Relaxed surfaces of TaB (Cmcm)

Miller indices refer to the conventional cell with roughly a = 3.3 Å, b = 8.6 Å, c = 3.1 Å. A slab's termination, or an adsorbate's site, needn't be the most stable one. Unless it was free, the lattice is the bulk crystal's, which may come from another functional.

A (010) slab (8 B and 8 Ta atoms), relaxed in PBEsol:
16
Lattice="3.1447 0 0 0 3.2653 0 0 0 30.3895" pbc="T T F"
Ta 0.786 0 7.459
B 2.359 1.633 8.206
B 0.786 1.633 9.178
Ta 2.359 0 9.948
Ta 0.786 1.633 11.78
B 2.359 0 12.514
B 0.786 0 13.546
Ta 2.359 1.633 14.284
Ta 0.786 0 16.106
B 2.359 1.633 16.844
B 0.786 1.633 17.875
Ta 2.359 0 18.609
Ta 0.786 1.633 20.441
B 2.359 0 21.211
B 0.786 0 22.183
Ta 2.359 1.633 22.93

A (010) slab (8 B and 8 Ta atoms), relaxed in PBEsol:
16
Lattice="3.1447 0 0 0 3.2653 0 0 0 31.1558" pbc="T T F"
B 0.786 0 7.69
Ta 2.359 1.633 8.125
Ta 0.786 0 10.022
B 2.359 1.633 10.691
B 0.786 1.633 11.788
Ta 2.359 0 12.521
Ta 0.786 1.633 14.318
B 2.359 0 15.049
B 0.786 0 16.107
Ta 2.359 1.633 16.838
Ta 0.786 0 18.635
B 2.359 1.633 19.368
B 0.786 1.633 20.465
Ta 2.359 0 21.134
Ta 0.786 1.633 23.031
B 2.359 0 23.466

A (111) slab (14 B and 14 Ta atoms), relaxed in PBEsol:
28
Lattice="4.5334 0 0 -1.176 4.4697 0 0 0 28.8792" pbc="T T F"
B 2.936 4.285 7.534
Ta 1.823 0.449 7.682
Ta -0.422 2.236 8.146
B 1.85 2.929 8.058
B 0.713 3.687 9.655
Ta 2.985 4.391 9.845
Ta 1.891 1.679 10.261
B -0.371 2.389 10.469
B 3.063 3.104 11.84
Ta 0.795 3.829 12.025
Ta -0.288 1.104 12.471
B 1.976 1.816 12.66
B 0.884 2.533 14.028
Ta 3.152 3.246 14.218
Ta 2.063 0.528 14.661
B -0.202 1.241 14.851
B 3.239 1.958 16.219
Ta 0.97 2.67 16.408
Ta 3.244 4.415 16.854
B 2.153 0.67 17.039
B 1.054 1.384 18.41
Ta 3.324 2.095 18.618
Ta 1.054 3.853 19.035
B 4.503 0.087 19.224
Ta 1.104 1.538 20.734
B 3.366 0.845 20.822
Ta 3.392 3.325 21.197
B 1.104 3.959 21.346

A (001) slab (10 B and 10 Ta atoms), relaxed in PBEsol:
20
Lattice="3.2653 0 0 1.6327 4.3238 0 0 0 29.0512" pbc="T T F"
Ta 3.265 1.196 7.531
B 3.265 3.888 7.554
Ta 1.633 3.044 8.975
B 1.633 0.533 9.058
Ta 3.265 1.245 10.597
B 3.265 3.797 10.599
B 1.633 0.508 12.177
Ta 1.633 3.065 12.161
Ta 3.265 1.255 13.742
B 3.265 3.802 13.739
B 1.633 0.521 15.313
Ta 1.633 3.069 15.309
Ta 3.265 1.259 16.89
B 3.265 3.816 16.874
B 1.633 0.527 18.452
Ta 1.633 3.078 18.454
B 3.265 3.791 19.993
Ta 3.265 1.28 20.076
B 1.633 0.436 21.497
Ta 1.633 3.128 21.521

A (131) slab (14 B and 14 Ta atoms), relaxed in PBEsol:
28
Lattice="4.5334 0 0 1.0054 5.499 0 0 0 26.2514" pbc="T T F"
Ta 2.881 4.804 7.555
B 0.72 1.317 7.782
B 5.172 5.432 7.941
Ta 2.98 1.917 8.17
Ta 0.728 3.373 9.139
B 4.082 5.476 9.466
B 2.987 3.943 9.669
Ta 0.813 0.532 9.96
Ta 3.072 1.965 10.992
B 1.887 4.049 11.211
B 0.804 2.543 11.451
Ta 4.156 4.631 11.673
Ta 0.895 0.563 12.801
B 4.241 2.657 13.002
B 3.156 1.146 13.249
Ta 1.969 3.24 13.45
Ta 4.247 4.671 14.578
B 2.059 1.259 14.801
B 1.983 5.253 15.04
Ta 4.325 1.837 15.259
Ta 2.05 3.27 16.292
B 5.415 5.359 16.582
B 4.321 3.826 16.785
Ta 2.136 0.429 17.113
Ta 4.417 1.885 18.082
B 3.231 3.869 18.311
B 2.144 2.485 18.47
Ta 0.988 4.498 18.696

A (130) slab (14 B and 14 Ta atoms), relaxed in PBEsol:
28
Lattice="3.1447 0 0 0 6.5334 0 0 0 28.6453" pbc="T T F"
B 0.786 4.002 7.601
Ta 0.786 1.641 7.742
Ta 2.359 5.736 7.979
B 2.359 3.34 8.103
B 0.786 6.474 9.594
Ta 0.786 4.078 9.894
Ta 2.359 1.651 10.113
B 2.359 5.779 10.363
B 0.786 2.374 11.776
Ta 0.786 6.515 12.019
Ta 2.359 4.098 12.302
B 2.359 1.692 12.546
B 0.786 4.825 13.937
Ta 0.786 2.421 14.189
Ta 2.359 0.01 14.456
B 2.359 4.14 14.708
B 0.786 0.739 16.099
Ta 0.786 4.866 16.343
Ta 2.359 2.45 16.626
B 2.359 0.058 16.87
B 0.786 3.186 18.282
Ta 0.786 0.78 18.532
Ta 2.359 4.887 18.751
B 2.359 2.491 19.051
B 0.786 5.625 20.543
Ta 0.786 3.229 20.666
Ta 2.359 0.79 20.903
B 2.359 4.963 21.044

A (150) slab (14 B and 14 Ta atoms), relaxed in PBEsol:
28
Lattice="3.1447 0 0 0 9.2377 0 0 0 24.9018" pbc="T T F"
Ta 0.786 8.737 7.525
B 2.359 1.043 7.784
B 0.786 4.642 8.281
Ta 2.359 6.395 8.287
Ta 0.786 2.3 8.892
B 2.359 4.101 8.894
B 0.786 7.473 9.681
Ta 2.359 9.227 9.854
Ta 0.786 5.181 10.519
B 2.359 6.955 10.604
B 0.786 1.117 11.228
Ta 2.359 2.895 11.313
Ta 0.786 8.064 12.048
B 2.359 0.632 12.172
B 0.786 3.977 12.73
Ta 2.359 5.783 12.854
Ta 0.786 1.714 13.589
B 2.359 3.492 13.674
B 0.786 6.892 14.297
Ta 2.359 8.666 14.383
Ta 0.786 4.62 15.048
B 2.359 6.374 15.221
B 0.786 0.508 16.008
Ta 2.359 2.309 16.01
Ta 0.786 7.452 16.615
B 2.359 9.205 16.621
B 0.786 3.566 17.118
Ta 2.359 5.11 17.377

A (041) slab (14 B and 14 Ta atoms), relaxed in PBEsol:
28
Lattice="3.2653 0 0 1.6327 7.6323 0 0 0 26.1864" pbc="T T F"
Ta 1.632 7.614 7.511
B 3.265 4.107 7.889
B 3.265 6.024 7.856
Ta 1.633 2.414 8.04
Ta 1.632 5.099 9.171
B 3.265 1.497 9.501
B 3.265 3.361 9.538
Ta 3.265 7.448 9.841
Ta 1.633 2.517 11.009
B 3.265 0.804 11.303
B 1.633 6.542 11.328
Ta 3.265 4.828 11.607
Ta 3.265 7.557 12.8
B 1.633 3.955 13.112
B 1.633 5.843 13.075
Ta 3.266 2.241 13.387
Ta 3.266 4.97 14.579
B 1.633 1.361 14.883
B 1.633 3.256 14.858
Ta 1.633 7.281 15.177
Ta 3.265 2.35 16.345
B 3.265 6.437 16.648
B 1.633 0.669 16.686
Ta 1.633 4.699 17.015
Ta 1.632 7.384 18.147
B 3.266 3.774 18.33
B 3.266 5.691 18.297
Ta 1.633 2.184 18.675
